Relaxed structures from a DFT study of these cases:
- W on In's site with added H near the interface of amorphous Al2O3 on amorphous In3GaZn2O8
- W on In's site near the interface of amorphous Al2O3 on amorphous In3GaZn2O8

They can include metastable forms and reference structures, such as a clean host or a free molecule. Learned potentials proposed many of the starting structures, and made any amorphous part.

A periodic cell (Al52Ga10In29O158WZn20, charge +3), relaxed in r2SCAN:
270
Lattice="11 0 0 0 11 0 0 0 26.1985" pbc="T T T"
O 0.347 10.126 0.21
In 8.282 3.517 0.32
O 7.529 9.466 0.261
In 2.536 3.782 0.585
O 5.563 7.128 0.589
Zn 6.872 0.215 0.805
Zn 3.562 0.382 0.767
O 9.248 5.191 0.987
Ga 5.734 5.251 1.037
O 5.976 3.213 1.144
In 3.499 7.467 1.099
In 9.398 9.159 1.088
O 1.353 7.781 1.19
O 3.853 5.224 1.415
In 0.096 6.091 1.403
Zn 0.044 2.544 1.555
O 9.19 2.264 1.694
O 3.285 9.707 1.726
O 3.299 2.087 1.906
Zn 1.349 9.752 1.942
O 1.047 4.05 2.28
O 9.428 7.53 2.426
O 5.815 0.137 2.456
O 0.856 0.877 2.495
O 8.837 10.562 2.577
Zn 8.446 5.763 2.656
In 5.327 2.164 2.776
O 6.519 5.635 2.769
O 3.981 7.285 3.173
Ga 10.339 0.205 3.405
Ga 2.311 1.606 3.431
Zn 4.099 5.198 3.396
Zn 8.866 2.804 3.488
In 4.303 9.517 3.542
O 0.567 6.578 3.649
O 0.221 9.524 3.619
O 7.171 2.033 3.909
O 9.427 4.568 4.009
Ga 10.188 7.799 4.119
In 7.265 10.741 4.1
O 4.666 3.533 4.231
Zn 2.326 7.166 4.242
O 6.154 8.963 4.225
O 3.423 0.373 4.281
In 0.63 4.496 4.31
In 6.392 6.925 4.543
O 10.045 1.551 4.583
O 1.753 2.621 4.88
O 2.656 5.346 4.852
O 8.531 7.183 5.044
O 2.971 8.737 5.211
Zn 1.219 9.565 5.298
In 6.312 2.918 5.59
O 6.819 5.026 5.703
O 8.697 10.235 5.683
O 6.21 0.566 5.839
O 10.846 8.199 5.919
Zn 4.199 0.576 6.014
In 8.931 5.079 6.028
In 3.153 3.871 6.122
O 0.069 4.863 6.325
In 9.188 1.128 6.435
O 5.285 7.052 6.372
Zn 1.202 1.595 6.486
O 4.532 2.418 6.668
O 8.121 2.986 6.772
In 8.859 8.452 6.834
O 1.367 10.671 6.834
Zn 0.389 6.612 7.001
In 3.864 8.284 7.091
Zn 5.84 5.49 7.328
O 10.685 1.794 7.609
O 4.343 10.339 7.617
O 2.119 2.882 7.72
O 9.346 6.5 7.668
In 6.465 10.845 7.757
O 1.804 7.775 7.858
O 7.202 8.904 8.092
Ga 0.953 9.495 8.145
O 4.188 4.764 8.163
O 8.324 0.619 8.349
In 3.967 2.605 8.723
O 10.213 9.21 8.799
In 7.739 2.755 8.856
O 5.884 1.607 8.953
O 6.838 4.853 8.993
In 0.385 3.041 9.065
Zn 8.689 5.587 9.224
O 4.355 8.103 9.293
O 9.449 3.837 9.675
Zn 2.281 7.559 9.79
O 1.867 9.718 9.775
In 3.989 10.214 9.754
In 6.538 8.199 9.885
In 9.321 0.072 10.059
O 3.234 1.142 10.121
In 4.953 5.162 10.088
Ga 10.172 8.053 10.317
O 10.826 1.41 10.448
O 1.882 3.655 10.401
O 8.475 7.213 10.399
Zn 1.422 0.435 10.627
O 0.576 6.903 10.597
O 5.923 10.076 10.72
O 4.673 3.247 10.761
O 7.937 1.631 10.855
Zn 5.967 1.683 10.96
O 3.292 6.358 11.143
O 5.843 6.645 11.3
O 9.889 9.543 11.472
Ga 3.041 2.609 11.589
In 9.234 2.897 11.823
In 1.425 5.215 11.797
O 3.384 9.102 11.968
Zn 7.971 6.344 12.117
W 4.317 7.546 12.287
O 2.079 1.023 12.435
O 10.848 3.939 12.402
O 7.902 4.513 12.503
O 5.223 1.245 12.708
Zn 5.867 10.433 12.706
O 2.857 3.949 12.854
O 5.771 8.419 12.977
O 9.95 1.38 13.292
O 8.554 7.74 13.328
Ga 9.886 9.055 13.269
In 2.226 9.855 13.531
Ga 0.745 1.496 13.631
O 0.625 8.448 13.646
O 3.658 6.986 13.787
O 0.871 5.724 13.888
Al 10.943 4.261 14.119
Ga 5.84 2.126 14.19
O 5.651 3.965 14.206
Al 7.518 4.249 14.223
O 7.661 2.44 14.428
Zn 3.784 4.448 14.395
O 6.443 10.411 14.593
O 1.106 0.039 14.724
O 0.906 2.93 14.738
In 7.126 8.416 14.679
O 9.386 9.918 14.831
O 9.388 4.555 14.88
Al 0.707 7.135 14.86
In 9.095 1.088 15.223
O 7.259 5.778 15.285
O 2.981 9.286 15.449
O 10.151 7.259 15.744
O 5.212 1.543 15.875
Al 8.956 5.938 15.926
O 4.016 5.77 15.97
Al 3.617 7.617 15.993
O 5.56 7.675 15.953
O 1.902 6.88 16.099
Al 6.132 0.041 16.226
O 2.993 3.524 16.261
Al 9.748 8.953 16.313
Al 1.815 10.482 16.313
Al 5.756 5.823 16.384
Al 1.201 2.634 16.515
O 8.062 8.449 16.649
O 10.361 2.066 16.677
Al 2.321 5.184 16.697
O 7.79 0.384 16.776
O 2.061 1.133 16.869
Al 4.519 2.843 16.942
O 0.279 9.653 16.948
O 0.61 4.329 17.007
O 5.751 4.141 17.167
O 5.455 9.834 17.335
Al 9.754 3.544 17.46
O 8.848 5.109 17.465
Al 6.511 8.263 17.515
O 8.024 2.84 17.867
O 3.789 7.786 17.861
O 6.588 6.398 17.951
Al 7.247 4.413 18.119
O 2.58 10.206 18.113
Al 7.884 1.179 18.363
O 4.192 2.017 18.437
O 2.498 5.332 18.439
Al 4.099 9.427 18.397
Al 2.512 1.128 18.706
Al 0.803 9.601 18.694
O 1.398 2.588 18.762
Al 2.688 6.968 18.995
Al 1.088 4.382 19.121
O 6.439 0.557 19.18
O 10.173 3.491 19.23
O 1.304 7.993 19.189
O 6.784 8.545 19.251
O 10.129 9.093 19.297
O 9.321 0.855 19.358
O 0.818 0.216 19.528
Al 10.871 1.84 19.54
O 10.997 5.749 19.477
Al 7.184 6.804 19.695
O 7.485 4.744 19.861
Al 10.633 7.44 19.948
Al 5.045 1.524 19.956
Al 9.403 5.046 20.032
O 8.89 6.818 20.052
O 4.508 9.358 20.156
Al 6.355 9.98 20.342
Al 9.443 10.344 20.294
O 3.342 0.841 20.366
O 3.436 6.78 20.559
O 5.883 2.832 20.932
O 1.835 4.311 20.883
O 5.912 6.39 20.87
O 7.946 10.214 21.109
O 0.43 1.91 21.261
Al 6.085 4.637 21.313
Al 4.817 7.753 21.339
O 5.53 0.359 21.412
Al 0.933 0.199 21.478
O 2.038 9.825 21.543
Al 3.757 10.458 21.518
Al 2.933 5.494 21.647
O 9.768 4.672 21.724
O 0.125 7.426 21.655
O 10.394 10.413 21.748
O 6.161 8.781 21.97
Al 1.37 3.095 22.085
O 4.346 4.562 22.192
Al 6.435 1.688 22.268
Al 1.679 8.166 22.412
Al 0.133 5.768 22.58
O 3.612 8.327 22.583
O 8.122 2.174 22.664
Al 7.553 9.527 22.692
O 7.149 4.797 22.806
O 1.913 6.332 22.802
Al 8.709 3.901 22.91
O 2.763 2.389 22.963
O 0.685 4.075 23.313
O 3.939 10.907 23.328
O 0.981 0.429 23.436
Al 4.119 3.388 23.502
O 8.99 8.878 23.497
Al 10.453 10.006 23.454
O 7.022 0.027 23.628
O 5.562 2.367 23.676
Al 2.612 0.873 23.893
O 0.738 8.814 23.883
O 10.073 5.928 23.987
O 5.018 6.457 23.994
Al 8.383 1.306 24.239
Al 6.545 5.742 24.21
Al 4.12 7.899 24.209
Al 5.37 10.78 24.376
O 9.276 3.436 24.55
Al 9.287 7.376 24.482
O 9.793 0.308 24.582
O 7.568 7.081 24.832
O 5.368 9.075 24.822
Al 10.968 4.072 24.907
O 3.989 3.401 25.277
Al 0.469 0.706 25.372
O 2.804 8.045 25.355
O 6.555 4.58 25.546
O 2.292 0.729 25.576
Al 5.663 2.602 25.588
Al 1.014 8.446 25.648
O 7.419 1.768 25.657
O 5.15 0.765 25.842
O 0.384 2.462 25.806
Al 6.544 8.182 25.812
O 10.254 7.821 25.881
O 1.024 5.043 25.97

A periodic cell (Al52Ga10In29O158WZn20, charge +2, net moment 1 μB), relaxed in r2SCAN:
270
Lattice="11 0 0 0 11 0 0 0 26.1985" pbc="T T T"
O 0.347 10.136 0.2
In 8.292 3.519 0.307
O 7.515 9.467 0.252
In 2.523 3.773 0.598
O 5.565 7.116 0.596
Zn 3.548 0.404 0.765
Zn 6.884 0.212 0.855
Ga 5.723 5.234 1.049
O 9.234 5.208 0.979
In 3.493 7.464 1.083
In 9.378 9.168 1.103
O 5.954 3.192 1.166
O 1.343 7.784 1.192
O 3.841 5.221 1.415
In 0.084 6.088 1.402
Zn 0.018 2.539 1.573
O 9.156 2.296 1.73
O 3.257 9.722 1.703
O 3.276 2.087 1.927
Zn 1.322 9.771 1.948
O 1.021 4.053 2.283
O 9.369 7.548 2.439
O 5.797 0.142 2.484
O 0.827 0.872 2.522
O 8.784 10.597 2.56
Zn 8.431 5.761 2.655
In 5.299 2.17 2.823
O 6.503 5.625 2.777
O 3.961 7.297 3.151
Ga 10.28 0.217 3.426
Zn 4.09 5.222 3.401
Ga 2.29 1.595 3.457
Zn 8.803 2.811 3.528
In 4.295 9.547 3.503
O 0.504 6.571 3.624
O 0.163 9.528 3.61
O 7.122 2.003 3.999
O 9.389 4.578 4.022
Zn 2.264 7.176 4.148
Ga 10.143 7.806 4.127
O 6.124 8.954 4.217
In 7.229 10.735 4.173
O 3.459 0.402 4.298
O 4.663 3.573 4.261
In 0.596 4.494 4.32
O 10.022 1.583 4.594
In 6.38 6.923 4.552
O 2.621 5.379 4.834
O 1.736 2.633 4.886
O 8.507 7.201 5.07
O 2.875 8.77 5.098
Zn 1.129 9.605 5.305
O 8.773 10.246 5.622
In 6.278 2.913 5.677
O 6.791 5.047 5.727
O 10.841 8.2 5.929
O 6.186 0.469 5.981
Zn 4.2 0.506 6.082
In 3.157 3.907 6.101
In 8.909 5.1 6.051
O 0.041 4.886 6.333
O 5.25 7.093 6.387
In 9.175 1.141 6.457
Zn 1.22 1.626 6.519
O 4.464 2.377 6.654
O 8.136 3.023 6.775
In 8.835 8.494 6.848
O 1.466 10.68 6.841
In 3.741 8.288 6.93
Zn 0.352 6.634 7.043
Zn 5.856 5.555 7.361
O 10.71 1.711 7.664
O 2.084 2.988 7.704
O 9.352 6.546 7.693
O 4.293 10.145 7.797
O 1.831 7.821 7.939
In 6.393 10.835 7.979
O 4.234 4.79 8.161
O 7.255 8.906 8.174
Ga 0.97 9.582 8.193
O 8.298 0.655 8.34
In 3.949 2.686 8.718
O 10.214 9.27 8.812
O 5.888 1.755 8.926
In 7.765 2.804 8.877
In 0.38 3.105 9.047
O 6.902 4.902 9.015
Zn 8.751 5.628 9.262
O 9.477 3.873 9.676
Zn 1.971 7.624 9.906
O 1.812 9.714 9.886
In 3.902 10.277 9.949
In 9.322 0.126 10.043
O 3.137 1.209 9.986
In 5.107 5.211 10.104
In 6.789 8.413 10.131
O 4.992 7.386 10.185
Ga 10.082 8.126 10.333
O 1.822 3.843 10.392
O 5.965 10.336 10.415
O 10.796 1.487 10.479
O 8.461 7.169 10.544
O 0.307 6.813 10.552
Zn 1.411 0.545 10.699
O 7.946 1.67 10.846
O 4.632 3.298 10.756
Zn 5.959 1.659 10.937
O 2.852 6.853 11.416
O 9.845 9.579 11.51
Ga 2.971 2.826 11.565
In 9.306 2.811 11.861
In 1.303 5.322 11.863
O 3.772 9.444 12.028
O 5.261 5.782 12.304
Zn 8.395 6.235 12.299
W 4.453 7.353 12.272
O 2.135 1.316 12.361
O 10.817 3.967 12.481
O 6.107 8.336 12.51
O 7.992 4.464 12.577
O 5.312 1.216 12.698
Zn 5.576 10.323 12.701
O 2.831 4.157 12.846
O 10.059 1.329 13.326
Ga 9.984 9.109 13.31
O 8.745 7.693 13.455
In 2.437 9.618 13.581
Ga 0.865 1.481 13.653
O 0.682 8.415 13.697
O 3.766 7.495 13.924
O 0.797 5.724 13.972
Ga 5.913 2.032 14.198
Al 10.953 4.222 14.206
Zn 3.966 4.557 14.233
O 5.732 3.859 14.32
Al 7.565 4.182 14.286
O 7.737 2.367 14.427
In 7.112 8.342 14.577
O 6.32 10.269 14.581
O 1.304 10.974 14.613
O 0.934 2.901 14.793
Al 0.712 7.128 14.941
O 9.446 9.94 14.863
O 9.41 4.49 15.022
In 9.179 1.073 15.249
O 7.296 5.748 15.304
O 3.048 9.316 15.591
O 5.251 1.487 15.883
O 4.067 5.742 15.861
O 10.193 7.247 15.862
Al 3.674 7.616 15.918
O 5.614 7.645 15.947
Al 8.969 5.949 15.996
O 1.965 6.863 16.109
Al 6.142 10.966 16.206
O 3.007 3.494 16.32
Al 9.752 8.953 16.339
Al 1.846 10.478 16.29
Al 5.783 5.799 16.385
Al 1.252 2.633 16.57
O 8.068 8.425 16.607
O 10.398 2.039 16.732
Al 2.39 5.162 16.663
O 7.8 0.345 16.753
O 2.074 1.105 16.872
Al 4.544 2.809 16.924
O 0.302 9.674 16.936
O 0.622 4.328 17.031
O 5.75 4.131 17.199
Al 9.771 3.549 17.439
O 5.487 9.803 17.359
O 8.86 5.117 17.537
Al 6.539 8.244 17.5
O 8.034 2.827 17.837
O 3.836 7.746 17.843
O 6.604 6.381 17.959
Al 7.253 4.392 18.139
O 2.599 10.201 18.159
Al 7.892 1.161 18.331
O 4.214 1.979 18.426
O 2.532 5.317 18.416
Al 4.11 9.391 18.376
Al 2.536 1.102 18.702
O 1.417 2.571 18.745
Al 0.829 9.597 18.679
Al 2.707 6.955 18.959
Al 1.107 4.377 19.082
O 6.462 0.55 19.184
O 10.181 3.479 19.222
O 1.317 7.978 19.164
O 6.816 8.533 19.245
O 9.322 0.841 19.344
O 10.142 9.082 19.274
O 0.816 0.204 19.528
Al 10.877 1.829 19.513
O 0.021 5.736 19.484
Al 7.198 6.795 19.693
Al 5.057 1.51 19.948
O 7.487 4.72 19.881
Al 10.649 7.428 19.93
Al 9.418 5.031 20.015
O 8.905 6.802 20.043
O 4.523 9.347 20.148
Al 6.371 9.971 20.325
Al 9.453 10.331 20.278
O 3.347 0.845 20.38
O 3.44 6.775 20.539
O 5.878 2.824 20.933
O 1.85 4.296 20.862
O 5.919 6.385 20.866
O 7.958 10.198 21.107
O 0.434 1.904 21.246
Al 6.089 4.633 21.31
Al 4.818 7.752 21.315
O 5.54 0.347 21.412
Al 0.939 0.194 21.459
O 2.049 9.82 21.544
Al 3.769 10.455 21.511
Al 2.938 5.487 21.624
O 0.132 7.429 21.64
O 9.761 4.669 21.723
O 10.403 10.4 21.736
O 6.164 8.766 21.967
Al 1.374 3.091 22.068
O 4.349 4.56 22.191
Al 6.421 1.689 22.267
Al 1.684 8.159 22.404
Al 0.135 5.767 22.564
O 3.618 8.305 22.577
O 8.112 2.155 22.682
Al 7.556 9.509 22.683
O 7.144 4.783 22.811
O 1.917 6.322 22.781
Al 8.703 3.883 22.903
O 2.764 2.389 22.96
O 0.687 4.068 23.301
O 3.94 10.899 23.33
O 0.977 0.425 23.432
Al 10.46 10.002 23.443
Al 4.116 3.39 23.508
O 8.994 8.872 23.492
O 7.015 10.997 23.639
O 5.557 2.36 23.683
Al 2.611 0.872 23.884
O 0.74 8.807 23.879
O 10.111 5.953 23.988
O 5.011 6.429 24.027
Al 8.345 1.248 24.24
Al 6.545 5.723 24.221
Al 4.115 7.875 24.204
Al 5.362 10.759 24.389
O 9.273 3.488 24.549
Al 9.29 7.378 24.485
O 9.787 0.3 24.571
O 7.57 7.069 24.83
O 5.356 9.053 24.823
Al 10.967 4.09 24.896
O 3.983 3.393 25.285
O 2.794 8.034 25.346
Al 0.461 0.716 25.364
O 2.284 0.759 25.568
Al 5.656 2.588 25.605
O 6.55 4.561 25.561
Al 1.004 8.451 25.65
O 7.421 1.76 25.665
O 0.347 2.465 25.815
Al 6.541 8.169 25.813
O 5.15 0.752 25.851
O 10.241 7.836 25.891
O 1.028 5.042 25.97

A periodic cell (Al52Ga10In29O158WZn20, charge +3), relaxed in HSE06:
270
Lattice="11 0 0 0 11 0 0 0 26.1985" pbc="T T T"
O 0.29 10.05 0.209
O 7.5 9.458 0.252
In 8.263 3.513 0.355
In 2.55 3.759 0.644
O 5.541 7.146 0.627
Zn 3.556 0.352 0.747
Zn 6.881 0.202 0.841
O 9.181 5.188 1.04
Ga 5.718 5.264 1.052
In 3.466 7.452 1.073
In 9.343 9.098 1.073
O 5.956 3.195 1.179
O 1.306 7.705 1.162
O 3.841 5.217 1.415
In 0.042 6.03 1.362
Zn 0.032 2.457 1.587
O 9.167 2.273 1.729
O 3.231 9.688 1.725
O 3.278 2.035 1.936
Zn 1.295 9.695 1.937
O 1.011 4.001 2.28
O 9.333 7.534 2.446
O 5.803 0.108 2.498
O 0.825 0.796 2.526
O 8.77 10.529 2.567
Zn 8.391 5.753 2.708
In 5.311 2.136 2.809
O 6.446 5.647 2.829
O 3.92 7.285 3.135
Ga 10.266 0.148 3.412
Ga 2.295 1.498 3.445
Zn 4.127 5.215 3.397
Zn 8.806 2.75 3.533
In 4.274 9.498 3.504
O 0.467 6.527 3.6
O 0.155 9.475 3.614
O 7.107 1.976 3.994
O 9.351 4.532 4.038
Zn 2.236 7.115 4.12
Ga 10.126 7.775 4.116
O 4.668 3.526 4.248
In 7.221 10.697 4.179
O 3.475 0.353 4.327
In 0.56 4.47 4.29
O 6.065 8.941 4.318
O 10.003 1.5 4.586
In 6.371 6.904 4.627
O 2.608 5.31 4.804
O 1.693 2.542 4.853
O 8.478 7.16 5.082
O 2.83 8.714 5.086
Zn 1.1 9.554 5.325
O 8.75 10.201 5.644
In 6.316 2.872 5.69
O 6.778 5.005 5.816
In 3.135 3.732 5.924
O 10.801 8.158 5.915
O 6.257 0.497 6.014
Zn 4.275 0.469 6.089
In 8.902 5.055 6.061
O 0.026 4.868 6.284
O 5.176 6.979 6.404
In 9.2 1.09 6.457
Zn 1.22 1.594 6.559
O 4.495 2.381 6.659
O 8.177 2.978 6.758
In 3.741 8.262 6.876
In 8.822 8.452 6.855
O 1.379 10.644 6.86
Zn 0.346 6.602 7.002
Zn 5.804 5.481 7.446
O 10.693 1.793 7.647
O 2.131 3.004 7.68
O 9.369 6.516 7.689
O 4.34 10.089 7.681
O 1.848 7.785 7.897
In 6.444 10.85 8.001
O 7.277 8.885 8.199
Ga 0.994 9.534 8.223
O 8.372 0.608 8.356
O 4.333 4.779 8.492
In 3.971 2.647 8.726
O 10.245 9.25 8.847
O 5.987 1.852 8.869
In 7.887 2.773 8.862
In 0.446 3.074 9.075
O 7.021 4.854 9.064
Zn 8.831 5.621 9.288
O 9.562 3.856 9.696
O 3.22 1.006 9.77
Zn 1.984 7.545 9.854
O 1.851 9.618 9.89
In 3.974 10.093 9.859
In 9.42 0.137 10.046
O 4.731 8.012 10.151
In 6.78 8.501 10.172
O 6.04 10.471 10.233
In 5.349 4.873 10.284
O 1.851 3.842 10.428
Ga 10.075 8.122 10.354
O 10.928 1.423 10.451
O 8.424 7.204 10.535
Zn 1.579 0.54 10.649
O 0.296 6.802 10.553
O 8.046 1.654 10.832
Zn 6.03 1.471 10.889
O 4.636 3.062 10.86
O 2.865 6.853 11.413
O 9.799 9.571 11.517
Ga 2.973 2.92 11.67
In 9.315 2.828 11.896
In 1.287 5.343 11.877
O 5.511 6.058 11.936
W 4.441 7.506 12.13
O 3.753 9.501 12.119
O 2.184 1.38 12.338
Zn 8.27 6.287 12.294
O 6.145 8.492 12.423
O 10.87 3.918 12.497
O 8.012 4.48 12.58
O 5.442 1.193 12.731
O 2.914 4.316 12.845
Zn 5.527 10.338 12.891
O 10.082 1.341 13.335
Ga 9.945 9.116 13.321
O 8.701 7.713 13.471
Ga 0.891 1.498 13.629
In 2.399 9.577 13.623
O 0.648 8.422 13.695
O 3.907 7.476 13.83
O 0.742 5.753 13.938
Ga 5.955 2.065 14.217
Al 10.963 4.225 14.221
O 5.744 3.893 14.26
Al 7.583 4.208 14.294
Zn 3.935 4.518 14.372
O 7.77 2.405 14.452
O 1.354 0.005 14.604
In 7.114 8.361 14.622
O 6.329 10.26 14.682
O 0.987 2.918 14.771
Al 0.691 7.132 14.94
O 9.455 9.961 14.873
O 9.421 4.51 15.025
In 9.192 1.091 15.257
O 7.309 5.765 15.314
O 3.046 9.291 15.585
O 5.29 1.52 15.9
O 4.087 5.777 15.913
O 10.188 7.269 15.869
Al 3.692 7.615 15.948
Al 8.979 5.961 16.005
O 5.628 7.663 15.97
O 1.977 6.853 16.062
O 3.057 3.529 16.28
Al 1.873 10.497 16.298
Al 6.164 10.998 16.277
Al 5.806 5.825 16.411
Al 9.76 8.977 16.355
Al 1.267 2.646 16.555
O 8.076 8.454 16.626
O 10.42 2.069 16.697
Al 2.386 5.177 16.687
O 7.831 0.377 16.773
O 2.107 1.132 16.862
Al 4.574 2.832 16.942
O 0.321 9.694 16.922
O 0.656 4.343 16.987
O 5.784 4.149 17.19
Al 9.79 3.561 17.432
O 5.493 9.813 17.394
O 8.883 5.13 17.543
Al 6.554 8.261 17.527
O 8.063 2.852 17.848
O 3.824 7.756 17.857
O 6.623 6.398 17.969
Al 7.275 4.412 18.146
O 2.613 10.222 18.138
Al 7.915 1.192 18.35
O 4.231 2.018 18.439
O 2.53 5.327 18.43
Al 4.109 9.397 18.393
Al 2.558 1.127 18.7
O 1.436 2.588 18.732
Al 0.838 9.614 18.669
Al 2.704 6.962 18.984
Al 1.111 4.383 19.108
O 6.472 0.584 19.173
O 10.223 3.494 19.198
O 1.326 8.002 19.163
O 10.147 9.097 19.244
O 9.349 0.858 19.339
O 6.808 8.535 19.27
O 0.837 0.215 19.519
Al 10.902 1.838 19.513
O 0.032 5.758 19.452
Al 7.202 6.797 19.716
O 7.493 4.751 19.881
Al 10.654 7.444 19.915
Al 5.08 1.544 19.964
Al 9.43 5.048 19.98
O 8.917 6.816 20.029
O 4.518 9.363 20.156
Al 6.367 9.994 20.325
Al 9.458 10.338 20.259
O 3.364 0.869 20.367
O 3.434 6.776 20.561
O 1.843 4.308 20.886
O 5.921 6.399 20.894
O 5.888 2.853 20.964
O 7.962 10.217 21.085
O 0.457 1.9 21.239
Al 4.815 7.77 21.328
O 5.557 0.383 21.398
Al 6.101 4.647 21.35
Al 0.944 0.188 21.454
O 2.071 9.833 21.548
Al 3.783 10.495 21.493
O 0.135 7.44 21.622
O 9.808 4.639 21.653
Al 2.926 5.499 21.661
O 10.409 10.392 21.712
O 6.146 8.814 21.974
Al 1.358 3.097 22.079
O 4.337 4.575 22.237
Al 6.465 1.712 22.301
Al 1.674 8.158 22.398
Al 0.085 5.767 22.539
O 3.595 8.273 22.589
O 8.129 2.274 22.704
Al 7.537 9.578 22.674
O 7.152 4.84 22.847
O 1.861 6.307 22.802
O 2.734 2.399 23.003
Al 8.78 4.059 22.978
O 0.626 4.046 23.319
O 3.954 10.919 23.3
O 0.97 0.41 23.417
Al 10.428 9.997 23.417
Al 4.106 3.384 23.531
O 8.956 8.898 23.478
O 7.017 0.077 23.602
O 5.549 2.369 23.704
O 9.821 5.902 23.79
Al 2.603 0.843 23.871
O 0.706 8.798 23.868
O 4.978 6.447 24.096
Al 6.515 5.749 24.248
Al 4.095 7.903 24.218
Al 8.439 1.413 24.253
Al 9.215 7.379 24.426
Al 5.378 10.803 24.361
O 9.789 0.304 24.555
O 9.31 3.377 24.604
O 7.518 7.105 24.844
O 5.33 9.096 24.824
Al 0.042 3.832 24.939
O 3.97 3.369 25.314
Al 0.474 0.592 25.351
O 2.765 8.031 25.353
O 2.289 0.593 25.542
Al 5.654 2.579 25.614
O 6.551 4.594 25.597
Al 0.966 8.401 25.628
O 7.42 1.779 25.674
O 0.412 2.315 25.845
O 10.214 7.749 25.834
Al 6.494 8.191 25.811
O 5.159 0.75 25.857
O 0.976 4.919 25.973
